Relaxed structures: amorphous SiO2/HfO2 with an oxide layer of 75% Te and 25% Ti

Each slab has the added oxide between SiO2 below and HfO2 above. Learned potentials melted, quenched and relaxed it. DFT then relaxed only its middle, for up to 12 steps.

A slab (Hf24O112Si24Te6Ti2), relaxed in r2SCAN:
168
Lattice="10.5 0 0 0 10.5 0 0 0 30" pbc="T T F"
O 6.755 5.609 5.409
O 3.919 6.022 5.399
O 9.316 6.219 5.416
O 10.026 8.776 5.415
O 8.464 3.611 5.583
O 1.366 6.71 5.582
O 8.96 0.891 5.798
Si 8.218 5.173 5.982
Si 10.4 7.28 5.983
O 2.693 2.35 6.096
O 5.055 3.831 6.15
Si 5.292 5.45 6.082
O 0.951 0.298 6.263
Si 9.948 10.167 6.266
Si 2.692 6.386 6.433
Si 8.991 2.382 6.502
O 4.995 1.237 6.79
Si 4.161 2.634 6.768
O 0.071 2.704 6.775
Si 1.38 1.749 6.861
O 3.12 7.67 7.327
O 5.401 6.365 7.449
O 5.299 9.043 7.402
O 2.547 5.173 7.526
O 8.339 5.241 7.601
O 10.437 7.407 7.614
O 9.418 9.768 7.764
Si 5.199 0.071 7.916
O 8.08 2.36 7.856
Si 4.609 7.704 7.984
O 3.86 3.095 8.29
O 1.715 1.569 8.425
O 6.625 0.3 8.624
Si 9.597 8.398 8.614
O 3.906 0.121 8.895
Si 3.162 4.442 8.854
O 8.208 7.57 8.883
Si 8.342 5.941 9.042
Si 7.356 1.672 9.081
Si 2.844 1.114 9.616
O 6.143 2.627 9.556
O 4.501 7.7 9.618
O 4.352 5.149 9.659
O 7.084 5.279 9.833
O 1.925 4.352 9.914
O 9.615 5.713 10.004
O 10.29 8.746 10.014
O 8.35 1.489 10.348
O 3.826 2.048 10.64
Si 4.319 6.444 10.635
O 1.975 0.301 10.71
Si 5.399 2.347 10.968
Si 1.912 4.964 11.44
Si 6.675 5.104 11.394
O 2.872 6.326 11.4
O 8.201 9.685 11.416
Si 9.641 8.946 11.497
Si 9.525 5.908 11.625
Si 7.785 0.738 11.697
O 6.167 1.081 11.691
O 5.583 6.307 11.652
O 5.836 3.721 11.829
O 0.456 5.316 12.072
O 9.445 7.457 12.102
O 8.115 5.252 12.164
Si 1.681 0.023 12.278
O 2.516 3.841 12.376
O 0.212 9.806 12.357
O 2.771 9.494 12.932
O 8.466 1.306 13.042
O 1.607 1.412 13.103
Si 2.432 2.759 13.579
O 3.953 2.37 13.883
O 8.166 9.409 14.067
Te 2.907 8.039 14.217
Ti 5.311 3.607 14.355
O 7.256 3.613 14.401
O 4.727 5.144 14.45
Te 9.275 0.599 14.679
O 1.563 3.465 14.75
Te 7.492 7.852 14.851
O 4.356 8.714 15.139
O 9.516 2.465 15.298
O 1.504 8.607 15.291
O 9.057 6.975 15.414
O 7.711 0.915 15.873
O 5.631 2.812 16.118
Te 7.735 2.966 16.099
O 1.487 5.99 16.057
O 6.882 8.692 16.421
Te 1.306 4.185 16.513
O 9.582 9.345 16.505
Hf 0.135 7.626 16.582
O 2.995 3.598 16.969
Hf 4.903 9.428 17.061
O 3.269 0.066 17.248
Te 1.312 0.194 17.517
Hf 4.613 2.814 17.918
Hf 8.16 10.071 17.864
O 6.177 0.129 18.039
O 9.991 6.426 18.049
O 7.086 5.52 18.059
O 9.863 0.736 18.188
O 1.14 8.848 18.244
O 4.638 8.148 18.396
O 6.541 2.698 18.526
Ti 8.29 6.674 18.71
O 8.061 8.449 18.903
O 1.557 1.216 19.114
O 4.654 4.399 19.098
O 4.285 1.435 19.353
O 1.558 4.699 19.397
O 8.8 3.336 19.722
O 8.097 0.49 19.845
Hf 6.87 4.371 19.778
Hf 6.236 1.11 20.033
Hf 9.884 1.315 20.188
Hf 10.245 4.699 20.338
O 8.37 5.778 20.268
Hf 1.385 8.29 20.326
O 2.938 6.954 20.394
Hf 4.65 8.1 20.393
Hf 3.275 4.867 20.46
O 2.988 9.532 20.54
Hf 2.854 1.146 20.742
O 5.594 6.353 20.819
O 0.405 6.603 20.915
O 5.656 9.877 20.877
O 0.408 10.079 20.861
O 0.411 2.859 20.972
O 6.082 2.9 20.975
O 2.99 3.028 21.079
O 4.339 1.197 22.526
O 9.59 1.202 22.524
O 4.343 4.698 22.526
O 9.593 4.703 22.525
O 4.345 8.203 22.529
O 9.597 8.195 22.527
O 1.615 1.197 22.72
O 6.864 1.198 22.723
O 1.618 4.698 22.722
O 6.868 4.699 22.72
O 1.623 8.197 22.72
O 6.87 8.196 22.722
Hf 0.5 2.948 23.007
Hf 5.75 2.949 23.01
Hf 0.502 6.448 23.01
Hf 5.754 6.447 23.011
Hf 0.503 9.946 23.006
Hf 5.751 9.946 23.011
Hf 3.086 1.196 24.109
Hf 8.335 1.198 24.108
Hf 3.086 4.695 24.11
Hf 8.338 4.698 24.11
Hf 3.089 8.196 24.111
Hf 8.339 8.197 24.11
O 1.937 2.945 24.536
O 4.377 2.947 24.478
O 7.187 2.949 24.537
O 9.627 2.95 24.476
O 1.939 6.448 24.54
O 4.38 6.445 24.48
O 7.19 6.447 24.539
O 9.631 6.447 24.482
O 1.938 9.946 24.536
O 4.38 9.948 24.484
O 7.189 9.946 24.537
O 9.63 9.95 24.474

A slab (Hf24O112Si24Te6Ti2), relaxed in r2SCAN:
168
Lattice="10.5 0 0 0 10.5 0 0 0 30" pbc="T T F"
O 10.09 9.16 5.331
O 9.346 1.275 5.415
O 10.116 6.56 5.401
O 9.196 4.045 5.547
O 2.081 8.043 5.641
Si 0.441 7.893 5.912
O 7.469 5.895 6.081
Si 9.2 10.285 6.107
Si 9.087 5.543 6.192
O 4.703 9.292 6.231
O 7.614 9.796 6.203
Si 9.341 2.633 6.336
O 5.853 1.203 6.397
O 4.55 5.86 6.388
Si 3.198 8.731 6.713
Si 6.062 10.117 6.743
O 5.995 3.833 6.858
Si 6.083 5.442 6.854
O 0.166 2.857 7.238
Si 6.465 2.39 7.34
O 8.076 2.392 7.316
O 2.293 9.936 7.307
O 10.027 10.475 7.512
Si 3.392 6.002 7.589
O 0.282 7.858 7.554
O 1.754 5.787 7.655
O 9.614 5.577 7.769
O 3.493 7.612 7.866
Si 1.002 10.329 8.207
O 6.267 6.156 8.297
Si 0.398 6.431 8.364
O 6.15 9.936 8.359
O 3.85 4.76 8.559
O 1.461 1.271 8.788
Si 0.568 2.601 8.78
O 6.029 2.026 8.858
O 1.64 3.679 9.336
Si 6.301 0.546 9.518
O 7.926 7.789 9.477
O 0.991 9.399 9.583
O 9.792 2.982 9.707
Si 6.611 6.829 9.771
Si 3.01 4.273 9.908
O 0.195 6.623 9.883
O 7.83 0.344 10.067
O 5.53 7.824 10.478
Te 8.737 9.2 10.537
O 5.26 0.054 10.617
O 3.268 8.863 10.699
O 2.547 5.613 10.767
O 6.872 5.613 10.821
O 3.739 3.24 10.906
Si 1.734 9.12 11.029
Si 1.079 6.182 11.154
Si 4.781 9.096 11.187
Si 9.863 3.508 11.259
O 8.325 3.617 11.722
O 0.136 4.942 11.683
O 1.223 7.698 11.789
O 0.276 2.384 11.94
O 7.817 8.72 12.024
O 1.572 10.431 11.953
Si 7.069 4.597 12.086
Si 4.299 2.958 12.438
O 5.703 3.788 12.425
O 9.644 0.134 12.636
Si 0.519 0.963 12.69
O 4.538 1.423 12.847
O 4.825 9.306 12.796
O 3.147 3.417 13.507
O 7.5 5.345 13.454
Si 5.222 0.183 13.677
O 6.809 0.373 13.671
Hf 8.325 9.599 13.891
O 1.256 1.49 14.043
O 9.952 8.253 14.268
O 7.051 8.102 14.461
Si 2.236 2.652 14.683
Te 0.558 5.564 14.666
O 4.73 0.009 15.211
Ti 7.697 4.948 15.219
O 9.087 0.4 15.288
O 1.366 3.965 15.278
O 7.506 3.19 15.418
O 9.481 5.363 15.624
Te 5.695 7.682 15.643
Te 0.617 8.773 15.658
O 1.381 6.872 15.756
O 3.025 1.988 15.879
O 6.433 5.94 16.08
Te 8.195 1.583 16.474
Ti 3.862 0.532 16.878
O 9.695 2.538 16.914
O 9.827 8.618 16.914
O 6.434 8.716 16.934
O 2.765 9.663 16.99
O 3.975 1.924 18.314
O 4.732 10.145 18.524
O 8.064 4.782 18.637
O 1.095 2.24 18.726
O 1.054 4.722 18.681
O 1.08 7.52 18.663
O 4.489 7.598 18.664
O 8.081 10.11 18.695
O 8.002 2.34 18.8
O 4.365 4.708 18.78
O 8.056 7.571 18.782
Hf 9.906 3.394 18.944
Te 6.42 3.579 18.925
O 0.964 10 18.858
Hf 2.709 8.705 18.97
Hf 6.319 8.68 19.014
Hf 9.796 8.708 19.037
Hf 2.726 3.445 19.088
Hf 4.466 0.858 20.165
Hf 1.037 6.101 20.199
Hf 8.091 6.145 20.213
Hf 4.457 6.157 20.192
Hf 8.024 0.833 20.254
Hf 1.028 0.887 20.256
O 6.105 2.087 20.252
O 9.783 1.992 20.43
O 2.763 7.25 20.488
O 6.252 7.179 20.452
O 9.834 7.243 20.495
O 2.819 2.044 20.586
O 6.366 4.655 20.559
O 9.777 4.7 20.624
O 2.873 9.96 20.599
O 2.716 4.721 20.716
O 6.268 10.009 20.655
O 9.703 9.982 20.712
O 1.02 0.598 22.344
O 4.531 0.593 22.349
O 8.031 0.598 22.346
O 1.015 5.846 22.342
O 4.531 5.843 22.343
O 8.019 5.848 22.345
O 1.02 3.322 22.535
O 4.523 3.317 22.533
O 8.021 3.321 22.537
O 1.026 8.573 22.531
O 4.528 8.57 22.536
O 8.027 8.571 22.542
Hf 2.772 4.436 22.823
Hf 6.272 4.44 22.827
Hf 9.769 4.441 22.826
Hf 2.776 9.689 22.828
Hf 6.279 9.688 22.831
Hf 9.776 9.693 22.828
Hf 1.021 1.856 23.927
Hf 4.524 1.855 23.928
Hf 8.023 1.855 23.928
Hf 1.022 7.106 23.922
Hf 4.525 7.102 23.925
Hf 8.025 7.103 23.929
O 2.773 0.564 24.295
O 6.28 0.565 24.299
O 9.776 0.564 24.302
O 2.773 5.813 24.287
O 6.274 5.813 24.301
O 9.77 5.814 24.297
O 2.772 3.005 24.353
O 6.269 3.006 24.357
O 9.771 3.007 24.355
O 2.773 8.253 24.353
O 6.273 8.255 24.358
O 9.779 8.256 24.355

A slab (Hf24O112Si24Te6Ti2), relaxed in r2SCAN:
168
Lattice="10.5 0 0 0 10.5 0 0 0 30" pbc="T T F"
O 8.869 8.301 5.388
O 10.175 5.834 5.509
O 0.759 0.532 5.646
O 6.502 7.397 5.635
O 6.655 10.052 5.638
O 0.396 3.266 5.691
O 6.299 2.237 5.775
O 8.28 4 5.79
O 0.887 8.255 5.95
Si 7.415 8.677 6.033
Si 10.03 7.358 6.076
Si 9.808 4.388 6.184
O 5.803 4.938 6.187
Si 6.811 3.659 6.381
Si 0.844 1.93 6.496
Si 6.358 0.833 6.619
Si 0.954 9.727 6.631
Si 6.037 6.415 6.831
O 2.39 1.992 7.059
O 4.859 0.7 7.335
O 2.43 9.941 7.299
O 7.738 0.859 7.518
O 4.779 7.23 7.472
O 9.678 7.114 7.639
O 10.222 1.77 7.696
O 7.6 8.695 7.675
O 10.159 9.803 7.653
Si 3.263 0.778 7.77
O 9.866 4.404 7.799
O 6.827 3.411 7.978
O 7.197 6.24 7.989
Si 9.21 0.554 8.165
Si 8.287 7.394 8.408
O 2.878 5.903 8.54
O 4.265 3.652 8.797
Si 3.914 7.117 8.816
O 1.512 3.789 9.243
Si 5.816 3.27 9.268
Si 10.485 4.359 9.272
O 2.986 8.352 9.328
O 3.239 0.79 9.373
Si 2.973 4.487 9.361
O 9.213 0.553 9.77
O 8.54 7.512 9.978
O 5.477 1.88 10.057
O 9.427 3.461 10.098
O 0.011 5.761 10.068
O 4.825 6.726 10.114
O 6.749 3.985 10.412
O 0.523 8.242 10.481
Si 4.08 1.291 10.665
Si 2.117 8.299 10.713
Si 9.92 7.102 10.75
O 3.38 4.723 10.915
Si 8.16 3.576 11.106
Si 9.473 1.012 11.293
Si 3.985 6.14 11.418
O 2.991 2.199 11.475
O 2.629 7.035 11.583
O 2.357 9.573 11.64
O 8.267 2.063 11.726
O 4.601 0.214 11.776
O 0.459 1.439 11.759
O 9.001 10.207 12.174
O 8.388 4.608 12.285
O 9.592 6.906 12.318
Si 1.812 1.932 12.59
O 4.86 6.09 12.724
Si 3.483 9.971 12.739
O 6.91 8.743 12.95
Si 8.765 5.845 13.246
Te 7.55 10.387 13.366
O 2.549 0.668 13.487
O 4.176 8.86 13.628
O 1.495 3.052 13.667
O 7.467 6.373 13.982
Hf 5.732 7.412 13.994
O 9.793 5.234 14.369
O 8.786 9.964 14.763
O 4.296 1.87 15.071
Te 0.998 5.005 15.098
Te 4.725 3.86 15.235
O 4.766 5.976 15.462
O 1.827 9.868 15.6
O 1.069 6.887 15.723
Te 2.639 1.149 15.823
O 5.994 8.23 15.818
O 6.416 3.576 16.188
Te 9.024 0.386 16.485
O 0.281 4.177 16.597
Ti 1.363 8.408 16.628
O 3.525 3.938 16.673
O 7.266 10.416 16.895
Hf 4.806 7.293 16.972
O 10.063 9.381 17.036
O 3.666 0.521 17.235
O 3.184 8.339 17.256
Te 6.905 4.117 18.013
O 8.267 2.872 18.301
O 4.802 5.818 18.439
O 1.014 7.929 18.436
O 1.832 2.87 18.59
O 9.067 5.532 18.575
O 8.923 0.427 18.673
O 5.367 3.177 18.673
Hf 0.14 4.28 18.687
O 1.813 5.44 18.692
Hf 3.436 4.129 18.802
O 5.528 8.358 18.775
Hf 7.003 9.817 18.824
O 1.617 -0.001 18.86
Hf 3.601 9.814 18.892
O 5.322 0.49 19.117
O 8.383 8.376 19.209
Hf 10.322 9.414 19.235
O 10.357 2.817 20.114
O 3.342 8.066 20.109
Hf 1.689 1.583 20.177
Hf 8.631 1.773 20.246
Hf 8.843 6.67 20.176
Hf 5.028 6.813 20.206
Hf 1.665 6.869 20.166
Ti 5.272 1.913 20.347
O 3.594 2.785 20.376
O 6.882 2.735 20.623
O 0.068 5.454 20.637
O 3.506 5.504 20.646
O 6.922 6.005 20.558
O 7.268 0.132 20.664
O 3.363 0.296 20.684
O 10.439 0.351 20.728
O 10.49 8.004 20.661
O 1.724 1.462 22.319
O 5.228 1.457 22.318
O 8.732 1.461 22.322
O 1.728 6.712 22.331
O 5.23 6.707 22.327
O 8.735 6.71 22.326
O 1.731 4.185 22.526
O 5.227 4.181 22.516
O 8.733 4.184 22.521
O 1.732 9.432 22.518
O 5.233 9.43 22.512
O 8.736 9.433 22.516
Hf 3.482 0.047 22.798
Hf 6.984 0.048 22.801
Hf 10.483 0.052 22.804
Hf 3.481 5.299 22.814
Hf 6.98 5.298 22.807
Hf 10.482 5.301 22.815
Hf 1.729 2.71 23.908
Hf 5.228 2.71 23.904
Hf 8.73 2.712 23.908
Hf 1.733 7.966 23.913
Hf 5.234 7.964 23.908
Hf 8.735 7.964 23.909
O 3.478 1.416 24.269
O 6.979 1.417 24.274
O 10.48 1.419 24.279
O 3.482 3.858 24.341
O 6.977 3.858 24.331
O 10.479 3.861 24.34
O 3.482 6.671 24.285
O 6.985 6.668 24.279
O 10.482 6.671 24.288
O 3.485 9.113 24.332
O 6.983 9.11 24.33
O 10.483 9.115 24.336

A slab (Hf24O112Si24Te6Ti2), relaxed in r2SCAN:
168
Lattice="10.5 0 0 0 10.5 0 0 0 30" pbc="T T F"
O 4.819 0.511 5.455
O 2.461 5.691 5.619
O 5.513 8.206 5.607
O 1.726 8.403 5.722
O 7.354 10.024 5.723
O 10.147 10.12 5.695
O 2.208 0.648 5.783
O 3.628 3.132 5.809
O 5.112 5.533 5.796
O 7.657 6.452 5.76
O 10.402 6.494 5.989
Si 3.611 1.467 6.132
Si 5.764 9.775 6.05
Si 3.704 4.766 6.221
Si 6.106 6.777 6.199
Si 1.202 9.896 6.202
Si 1.471 6.856 6.256
Si 8.765 9.824 6.54
Si 8.962 6.721 6.731
O 8.879 8.307 7.136
O 8.666 0.412 7.729
O 3.866 1.414 7.732
O 5.441 9.821 7.657
O 3.632 4.993 7.842
O 6.324 6.992 7.804
O 1.096 9.805 7.806
O 8.414 3.063 7.877
O 1.766 6.825 7.865
O 8.94 5.704 8.01
Si 5.03 0.634 8.549
Si 7.987 1.631 8.526
O 6.371 1.542 8.599
Si 3.048 6.274 8.687
O 0.948 1.59 8.815
Si 8.961 4.293 8.807
O 4.09 7.516 8.885
Si 1.054 0.026 9.212
O 0.04 3.918 9.168
Si 5.714 7.551 9.207
O 6.628 8.803 9.843
O 4.675 0.104 9.994
Si 0.722 2.681 9.977
O 10.206 10.042 9.96
O 8.417 1.597 10.052
O 8.105 4.35 10.199
O 2.725 5.756 10.191
O 2.201 10.337 10.308
O 5.789 6.475 10.421
O 2.137 3.219 10.482
Si 9.423 0.631 10.849
Si 3.552 0.076 11.145
O 0.027 1.813 11.237
Si 2.597 4.554 11.245
O 6.102 2.873 11.294
Si 7.218 9.108 11.38
Si 7.36 3.892 11.568
O 8.424 10.181 11.697
O 3.755 1.521 11.858
Si 6.344 6.654 11.943
O 7.661 7.63 11.898
O 3.929 4.143 12.08
Si 4.754 2.743 12.207
O 3.579 9.41 12.25
O 1.412 4.923 12.302
O 6.743 5.167 12.342
O 6.04 9.642 12.341
O 8.341 3.26 12.712
O 5.304 7.339 12.976
Si 4.751 8.902 13.324
O 5.262 2.455 13.742
O 0.864 7.143 13.734
Te 1.255 5.416 14.126
Te 6.465 0.988 14.234
Si 8.627 3.764 14.262
O 10.032 4.633 14.274
O 5.097 10.199 14.457
O 3.72 8.267 14.55
O 7.471 4.707 14.838
Te 1.851 8.892 14.812
O 8.877 2.41 15.15
O 10.304 9.168 15.443
O 4.061 5.305 15.519
Ti 5.884 5.087 15.817
O 6.448 1.574 15.977
O 2.115 10.445 16.099
O 1.957 7.647 16.237
Te 8.848 8.638 16.42
O 8.101 10.341 16.426
Te 3.462 1.139 16.799
O 5.832 6.64 16.835
Ti 8.32 1.77 16.857
O 10.153 6.185 16.924
Hf 3.64 6.686 16.91
O 5.919 3.794 16.953
O 4.595 10.239 17.21
Te 10.452 4.361 17.343
O 8.736 3.664 17.442
O 9.731 1.292 18.011
O 2.225 5.869 18.209
O 9.721 8.776 18.163
O 2.186 1.333 18.304
O 4.211 8.022 18.383
O 7.178 1.706 18.532
O 4.617 1.891 18.602
O 4.572 5.266 18.627
Hf 0.574 7.057 18.737
O 6.916 8.758 18.66
Hf 5.814 0.056 18.826
O 1.671 8.797 18.8
Hf 0.613 0.007 18.884
Hf 5.842 3.606 18.964
O 7.195 5.283 18.957
Hf 5.866 6.899 19.043
O 10.463 5.014 19.106
Hf 3.122 5.203 20.126
O 9.538 7.046 20.108
Hf 3.227 8.566 20.139
O 4.326 10.312 20.125
Hf 8.5 1.685 20.189
Hf 3.164 1.864 20.179
Hf 8.337 8.717 20.174
Hf 8.681 5.012 20.27
O 9.616 10.399 20.259
O 4.409 3.549 20.438
O 9.584 3.233 20.455
O 1.937 3.457 20.515
O 7.046 0.01 20.596
O 1.747 0.205 20.581
O 7.1 3.367 20.616
O 1.765 6.91 20.556
O 4.378 6.912 20.568
O 7.053 7.156 20.698
O 2.954 1.724 22.259
O 8.207 1.724 22.277
O 2.949 5.222 22.259
O 8.202 5.228 22.277
O 2.955 8.737 22.261
O 8.21 8.734 22.278
O 0.424 1.724 22.464
O 5.681 1.726 22.47
O 0.421 5.223 22.46
O 5.676 5.228 22.463
O 0.427 8.726 22.465
O 5.682 8.729 22.469
Hf 1.538 3.474 22.743
Hf 1.536 6.975 22.742
Hf 1.542 10.476 22.746
Hf 6.792 3.477 22.759
Hf 6.791 6.977 22.76
Hf 6.796 10.477 22.763
Hf 4.2 5.225 23.848
Hf 4.204 8.729 23.848
Hf 4.201 1.725 23.85
Hf 9.458 1.722 23.86
Hf 9.456 5.222 23.859
Hf 9.461 8.724 23.86
O 2.907 3.477 24.216
O 8.16 3.475 24.233
O 2.907 6.978 24.211
O 8.161 6.977 24.234
O 2.91 10.481 24.221
O 8.165 10.476 24.239
O 0.103 3.473 24.278
O 5.347 3.479 24.277
O 0.104 6.97 24.276
O 5.346 6.976 24.279
O 0.108 10.473 24.28
O 5.351 10.476 24.282

A slab (Hf24O112Si24Te6Ti2), relaxed in r2SCAN:
168
Lattice="10.5 0 0 0 10.5 0 0 0 30" pbc="T T F"
O 3.032 5.545 5.34
O 3.666 2.724 5.417
O 1.016 7.548 5.375
O 8.821 7.913 5.641
O 10.329 9.98 5.566
O 4.324 0.111 5.802
O 6.169 8.656 5.765
O 1.853 0.997 5.948
O 6.963 6.157 6.005
Si 2.386 6.914 6.022
O 3.54 8.05 6.003
Si 10.304 8.427 6.044
O 9.912 2.078 6.062
Si 3.625 4.202 6.107
Si 3.38 1.358 6.269
Si 7.364 7.682 6.309
Si 4.714 9.126 6.346
Si 0.332 0.782 6.384
O 7.902 3.769 6.494
O 5.187 4.408 6.474
O 10.488 4.592 6.785
Si 9.413 3.357 6.929
Si 6.7 4.818 6.851
O 2.556 3.998 7.33
O 1.871 6.428 7.506
Si 1.29 4.928 7.742
O 10.494 8.426 7.674
O 3.558 1.579 7.876
O 7.48 7.823 7.908
O 4.841 9.188 7.948
O 0.295 0.471 7.987
O 9.469 2.91 8.49
O 6.757 5.049 8.462
O 6.843 0.066 8.573
Si 6.377 8.996 8.648
Si 10.331 9.633 8.763
O 4.723 3.605 9.09
Si 3.855 2.262 9.272
O 1.032 4.757 9.331
Te 8.151 1.319 9.54
Si 5.557 4.88 9.526
O 8.979 10.05 9.517
O 4.502 6.129 9.556
O 1.065 9.527 9.819
O 2.462 2.623 9.961
O 6.192 8.47 10.19
O 4.609 1.275 10.28
Si 1.795 3.953 10.516
O 2.301 7.421 10.655
Si 3.514 6.39 10.837
O 6.16 4.583 11.004
O 10.109 7.879 10.964
Si 1.131 8.471 11.005
O 2.887 4.947 11.227
O 9.147 1.319 11.295
O 7.997 6.375 11.447
O 0.789 3.318 11.613
Si 5.471 8.412 11.637
Si 5.043 0.771 11.732
O 6.652 0.902 11.743
O 8.641 3.877 11.75
O 4.555 9.72 11.85
Si 7.408 4.941 11.943
O 4.551 7.087 11.91
Si 9.425 6.886 12.013
O 10.487 5.664 12.115
Si 10.126 4.117 12.324
O 1.319 9.09 12.476
Te 8.403 0.683 12.934
O 6.566 8.444 12.881
O 4.325 1.555 12.967
O 10.35 0.68 13.512
O 7.099 4.971 13.52
O 9.267 7.406 13.512
O 7.968 2.245 13.848
Si 0.939 10.017 13.756
O 10.201 3.854 13.984
O 2.307 2.747 14.107
O 2.379 0.134 14.177
Si 3.296 1.452 14.204
O 2.255 5.374 14.16
Te 6.368 7.738 14.653
O 0.49 9.059 14.985
Hf 7.882 3.911 15.071
Te 1.353 4.056 15.051
O 5.142 9.008 15.261
Hf 9.722 7.615 15.432
O 7.833 8.52 15.441
Te 2.704 7.151 15.453
O 4.032 1.392 15.642
O 8.974 5.489 15.884
O 6.222 4.361 16.136
O 1.012 6.615 16.061
O 8.261 2.502 16.539
O 3.696 5.894 16.487
Hf 4.489 10.318 16.71
O 2.969 8.53 16.88
O 6.261 0.469 17.281
Ti 5.217 5.219 17.367
O 9.498 7.661 17.475
Te 7.028 2.16 17.907
Hf 9.316 5.591 17.923
O 6.082 6.743 17.904
O 0.415 4.633 18.417
O 3.622 0.033 18.481
O 4.603 4.059 18.651
O 7.832 4.502 18.664
Hf 2.471 8.606 18.887
O 0.848 9.876 18.94
O 8.26 1.376 19.095
O 7.788 9.029 19.246
Hf 9.861 8.363 19.323
O 1.121 7.315 19.384
Ti 6.226 7.871 19.425
O 4.459 8.403 19.452
O 9.056 6.553 19.782
O 0.525 2.255 20.008
O 5.722 1.407 20.21
Hf 0.776 4.141 20.276
Hf 4.401 3.128 20.416
Hf 7.715 0.107 20.532
Hf 4.368 10.408 20.459
Hf 1.141 0.542 20.601
O 3.045 1.484 20.642
Hf 7.721 5.149 20.59
O 6.44 6.703 20.661
O 2.549 9.445 20.941
O 9.633 9.803 20.943
O 2.677 4.083 20.977
O 6.12 3.966 21.071
O 9.472 4.183 21.105
O 6.128 9.452 21.059
O 0.854 0.174 22.695
O 4.361 0.176 22.69
O 7.864 0.17 22.699
O 0.85 5.421 22.696
O 4.359 5.421 22.692
O 7.856 5.42 22.695
O 0.854 2.897 22.884
O 4.357 2.9 22.885
O 7.855 2.893 22.884
O 0.858 8.149 22.887
O 7.864 8.146 22.887
O 4.362 8.151 22.875
Hf 2.605 4.017 23.177
Hf 6.108 4.017 23.179
Hf 9.603 4.016 23.177
Hf 2.611 9.268 23.173
Hf 6.115 9.269 23.174
Hf 9.611 9.269 23.184
Hf 0.857 1.432 24.276
Hf 4.358 1.434 24.274
Hf 7.857 1.432 24.28
Hf 0.855 6.683 24.276
Hf 4.358 6.686 24.269
Hf 7.857 6.681 24.277
O 2.613 0.144 24.641
O 6.109 0.145 24.643
O 2.606 5.397 24.641
O 6.108 5.395 24.648
O 9.605 5.392 24.648
O 9.612 0.144 24.656
O 2.606 2.585 24.704
O 6.106 2.586 24.709
O 9.605 2.584 24.705
O 2.612 7.836 24.698
O 6.106 7.836 24.699
O 9.608 7.834 24.712
